Relaxed surfaces of HfTeAg2O6 (P-31c)

Miller indices refer to the conventional cell with roughly a = 5.4 Å, c = 10.9 Å. A slab's termination, or an adsorbate's site, needn't be the most stable one. Unless it was free, the lattice is the bulk crystal's, which may come from another functional.

A (0001) slab with H2O added as an adsorbate (4 Ag, 2 H, 2 Hf, 13 O and 2 Te atoms), relaxed in r2SCAN with the first 11 atoms held:
23
Lattice="5.4495 0 0 -2.7247 4.7194 0 0 0 24.9277" pbc="T T F"
Ag 0 3.146 6.71
O 1.725 0.334 7.354
O 4.298 1.327 7.354
O 2.152 3.059 7.354
Te 2.725 1.573 8.44
Hf 0 0 8.491
O 3.695 0.313 9.569
O 1.148 1.363 9.569
O 3.331 3.043 9.569
Ag 0 3.146 10.676
Ag 2.725 1.573 11.751
O -0.617 1.676 12.845
O 1.566 3.33 12.876
O -0.926 4.403 12.863
Hf -2.702 4.703 13.895
Te -0.002 3.116 14.003
O 0.593 1.627 15.054
O -1.582 3.364 15.056
O 1.024 4.357 15.111
Ag 2.781 1.417 16.034
H 1.523 3.569 16.737
O 1.979 3.096 17.464
H 2.745 3.647 17.653

A (0001) slab with NH3 added as an adsorbate (4 Ag, 3 H, 2 Hf, 1 N, 12 O and 2 Te atoms), relaxed in r2SCAN with the first 11 atoms held:
24
Lattice="5.4495 0 0 -2.7247 4.7194 0 0 0 24.9277" pbc="T T F"
Ag 0 3.146 6.71
O 1.725 0.334 7.354
O 4.298 1.327 7.354
O 2.152 3.059 7.354
Te 2.725 1.573 8.44
Hf 0 0 8.491
O 3.695 0.313 9.569
O 1.148 1.363 9.569
O 3.331 3.043 9.569
Ag 0 3.146 10.676
Ag 2.725 1.573 11.751
O -0.615 1.676 12.842
O 1.57 3.326 12.882
O -0.926 4.398 12.855
Hf -2.697 4.705 13.89
Te -0.002 3.114 14.002
O 0.595 1.63 15.057
O -1.58 3.367 15.057
O 1.016 4.373 15.097
Ag 2.834 1.311 16.151
H 1.561 3.444 16.837
N 2.205 2.966 17.472
H 3 3.582 17.592
H 1.754 2.833 18.366

A (0001) slab (4 Ag, 2 Hf, 12 O and 2 Te atoms), relaxed in r2SCAN with the first 11 atoms held:
20
Lattice="5.4495 0 0 -2.7247 4.7194 0 0 0 24.9277" pbc="T T F"
Ag 0 3.146 6.71
O 1.725 0.334 7.354
O 4.298 1.327 7.354
O 2.152 3.059 7.354
Te 2.725 1.573 8.44
Hf 0 0 8.491
O 3.695 0.313 9.569
O 1.148 1.363 9.569
O 3.331 3.043 9.569
Ag 0 3.146 10.676
Ag 2.725 1.573 11.751
O -0.628 1.699 12.863
O 1.567 3.33 12.863
O -0.943 4.415 12.864
Hf 5.448 0.001 13.901
Te -0.001 3.148 14.005
O 0.565 1.65 15.073
O -1.581 3.406 15.073
O 1.012 4.387 15.073
Ag 2.723 1.575 15.719

A (0001) slab (4 Ag, 2 Hf, 12 O and 2 Te atoms), relaxed in HSE06+D4 with the first 11 atoms held:
20
Lattice="5.4495 0 0 -2.7247 4.7194 0 0 0 24.9277" pbc="T T F"
Ag 0 3.146 6.71
O 1.725 0.334 7.354
O 4.298 1.327 7.354
O 2.152 3.059 7.354
Te 2.725 1.573 8.44
Hf 0 0 8.491
O 3.695 0.313 9.569
O 1.148 1.363 9.569
O 3.331 3.043 9.569
Ag 0 3.146 10.676
Ag 2.725 1.573 11.751
O -0.618 1.701 12.848
O 1.561 3.334 12.848
O -0.943 4.404 12.848
Hf 0 0 13.882
Te 0 3.146 13.973
O 0.575 1.659 15.029
O -1.576 3.392 15.029
O 1.001 4.388 15.029
Ag 2.725 1.573 15.729

A (0001) slab with H2O added as an adsorbate (4 Ag, 2 H, 2 Hf, 13 O and 2 Te atoms), relaxed in HSE06+D4 with the first 11 atoms held:
23
Lattice="5.4495 0 0 -2.7247 4.7194 0 0 0 24.9277" pbc="T T F"
Ag 0 3.146 6.71
O 1.725 0.334 7.354
O 4.298 1.327 7.354
O 2.152 3.059 7.354
Te 2.725 1.573 8.44
Hf 0 0 8.491
O 3.695 0.313 9.569
O 1.148 1.363 9.569
O 3.331 3.043 9.569
Ag 0 3.146 10.676
Ag 2.725 1.573 11.751
O -0.61 1.682 12.83
O -0.924 4.394 12.848
O 1.557 3.334 12.858
Hf -2.703 4.702 13.869
Te -0.001 3.116 13.973
O 0.592 1.633 15.011
O -1.575 3.358 15.013
O 1.015 4.352 15.07
Ag 2.774 1.431 16.002
H 1.508 3.599 16.69
O 1.931 3.127 17.433
H 2.675 3.683 17.677

A (0001) slab with NH3 added as an adsorbate (4 Ag, 3 H, 2 Hf, 1 N, 12 O and 2 Te atoms), relaxed in HSE06+D4 with the first 11 atoms held:
24
Lattice="5.4495 0 0 -2.7247 4.7194 0 0 0 24.9277" pbc="T T F"
Ag 0 3.146 6.71
O 1.725 0.334 7.354
O 4.298 1.327 7.354
O 2.152 3.059 7.354
Te 2.725 1.573 8.44
Hf 0 0 8.491
O 3.695 0.313 9.569
O 1.148 1.363 9.569
O 3.331 3.043 9.569
Ag 0 3.146 10.676
Ag 2.725 1.573 11.751
O -0.607 1.681 12.828
O -0.924 4.389 12.842
O 1.561 3.331 12.868
Hf -2.697 4.705 13.867
Te -0.003 3.114 13.974
O 0.59 1.637 15.018
O -1.571 3.367 15.019
O 1.01 4.366 15.059
Ag 2.83 1.312 16.113
H 1.58 3.463 16.771
N 2.2 2.983 17.427
H 2.997 3.589 17.568
H 1.719 2.857 18.305
